Relaxed surfaces of Rh2Mg5Pd (P4mm)

Miller indices refer to the conventional cell with roughly a = 3.2 Å, c = 13.3 Å. A slab's termination, or an adsorbate's site, needn't be the most stable one. Unless it was free, the lattice is the bulk crystal's, which may come from another functional.

A (001) slab (5 Mg, 1 Pd and 2 Rh atoms), relaxed in RPBE with the first 2 atoms held:
8
Lattice="3.2232 0 0 0 3.2232 0 0 0 25.7427" pbc="T T F"
Pd 1.612 1.612 11.823
Mg 0 0 13.361
Mg 0 0 7.191
Rh 1.612 1.612 8.593
Mg 0 0 10.146
Mg 1.612 1.612 15.61
Rh 0 0 17.09
Mg 1.612 1.612 18.535

A (001) slab with CO added as an adsorbate (1 C, 20 Mg, 1 O, 4 Pd and 8 Rh atoms), relaxed in RPBE with the first 20 atoms held:
34
Lattice="6.4465 0 0 0 6.4465 0 0 0 25.7427" pbc="T T F"
Mg 1.612 1.612 5.957
Mg 4.835 1.612 5.957
Mg 1.612 4.835 5.957
Mg 4.835 4.835 5.957
Rh 0 0 7.402
Rh 3.223 0 7.402
Rh 0 3.223 7.402
Rh 3.223 3.223 7.402
Mg 1.612 1.612 8.883
Mg 4.835 1.612 8.883
Mg 1.612 4.835 8.883
Mg 4.835 4.835 8.883
Mg 0 0 11.132
Mg 3.223 0 11.132
Mg 0 3.223 11.132
Mg 3.223 3.223 11.132
Pd 1.612 1.612 12.67
Pd 4.835 1.612 12.67
Pd 1.612 4.835 12.67
Pd 4.835 4.835 12.67
Mg 0.021 0.021 14.308
Mg 3.202 0.021 14.308
Mg 0.021 3.202 14.308
Mg 3.202 3.202 14.307
Rh 4.835 4.834 15.782
Rh 4.835 1.612 15.853
Rh 1.61 4.835 15.853
Rh 1.61 1.61 16.319
Mg 3.333 3.334 17.284
Mg 6.334 3.334 17.286
Mg 3.334 6.335 17.284
Mg 6.334 6.335 17.286
C 1.609 1.609 18.19
O 1.609 1.608 19.393

A (001) slab with CO added as an adsorbate (1 C, 20 Mg, 1 O, 4 Pd and 8 Rh atoms), relaxed in RPBE with the first 20 atoms held:
34
Lattice="6.4465 0 0 0 6.4465 0 0 0 25.7427" pbc="T T F"
Mg 0 0 5.941
Mg 3.223 0 5.941
Mg 0 3.223 5.941
Mg 3.223 3.223 5.941
Rh 1.612 1.612 7.343
Rh 4.835 1.612 7.343
Rh 1.612 4.835 7.343
Rh 4.835 4.835 7.343
Mg 0 0 8.896
Mg 3.223 0 8.896
Mg 0 3.223 8.896
Mg 3.223 3.223 8.896
Pd 1.612 1.612 10.573
Pd 4.835 1.612 10.573
Pd 1.612 4.835 10.573
Pd 4.835 4.835 10.573
Mg 0 0 12.111
Mg 3.223 0 12.111
Mg 0 3.223 12.111
Mg 3.223 3.223 12.111
Mg 1.611 1.612 14.347
Mg 4.834 1.612 14.347
Mg 1.611 4.835 14.347
Mg 4.834 4.835 14.37
Rh 3.225 3.226 15.825
Rh 6.443 3.226 15.825
Rh 3.225 6.444 15.825
Rh 6.443 6.444 15.825
Mg 1.611 1.612 17.272
Mg 4.834 1.612 17.275
Mg 1.611 4.835 17.275
Mg 4.834 4.835 17.354
C 4.837 4.825 19.664
O 4.839 4.817 20.817

A (001) slab with CO added as an adsorbate (1 C, 20 Mg, 1 O, 4 Pd and 8 Rh atoms), relaxed in RPBE with the first 20 atoms held:
34
Lattice="6.4465 0 0 0 6.4465 0 0 0 25.7427" pbc="T T F"
Mg 1.612 1.612 5.957
Mg 4.835 1.612 5.957
Mg 1.612 4.835 5.957
Mg 4.835 4.835 5.957
Rh 0 0 7.402
Rh 3.223 0 7.402
Rh 0 3.223 7.402
Rh 3.223 3.223 7.402
Mg 1.612 1.612 8.883
Mg 4.835 1.612 8.883
Mg 1.612 4.835 8.883
Mg 4.835 4.835 8.883
Mg 0 0 11.132
Mg 3.223 0 11.132
Mg 0 3.223 11.132
Mg 3.223 3.223 11.132
Pd 1.612 1.612 12.67
Pd 4.835 1.612 12.67
Pd 1.612 4.835 12.67
Pd 4.835 4.835 12.67
Mg 0 0 14.336
Mg 3.224 0 14.336
Mg 3.223 3.223 14.336
Mg 0 3.223 14.354
Rh 1.608 1.616 15.887
Rh 4.839 1.616 15.888
Rh 1.607 4.83 15.888
Rh 4.84 4.83 15.888
Mg 0 0 17.291
Mg 3.224 0 17.284
Mg 3.223 3.223 17.291
Mg 0.001 3.223 17.375
C 0.014 3.205 19.699
O 0.022 3.194 20.851

A (001) slab (20 Mg, 4 Pd and 8 Rh atoms), relaxed in RPBE with the first 20 atoms held:
32
Lattice="6.4465 0 0 0 6.4465 0 0 0 25.7427" pbc="T T F"
Mg 1.612 1.612 5.957
Mg 4.835 1.612 5.957
Mg 1.612 4.835 5.957
Mg 4.835 4.835 5.957
Rh 0 0 7.402
Rh 3.223 0 7.402
Rh 0 3.223 7.402
Rh 3.223 3.223 7.402
Mg 1.612 1.612 8.883
Mg 4.835 1.612 8.883
Mg 1.612 4.835 8.883
Mg 4.835 4.835 8.883
Mg 0 0 11.132
Mg 3.223 0 11.132
Mg 0 3.223 11.132
Mg 3.223 3.223 11.132
Pd 1.612 1.612 12.67
Pd 4.835 1.612 12.67
Pd 1.612 4.835 12.67
Pd 4.835 4.835 12.67
Mg 3.223 0 14.337
Mg 6.446 0 14.337
Mg 0 3.223 14.337
Mg 3.223 3.223 14.337
Rh 1.611 1.612 15.9
Rh 4.834 1.613 15.9
Rh 1.61 4.835 15.9
Rh 4.835 4.834 15.903
Mg 0 0.001 17.298
Mg 3.222 0.001 17.297
Mg 0 3.222 17.299
Mg 3.222 3.223 17.298
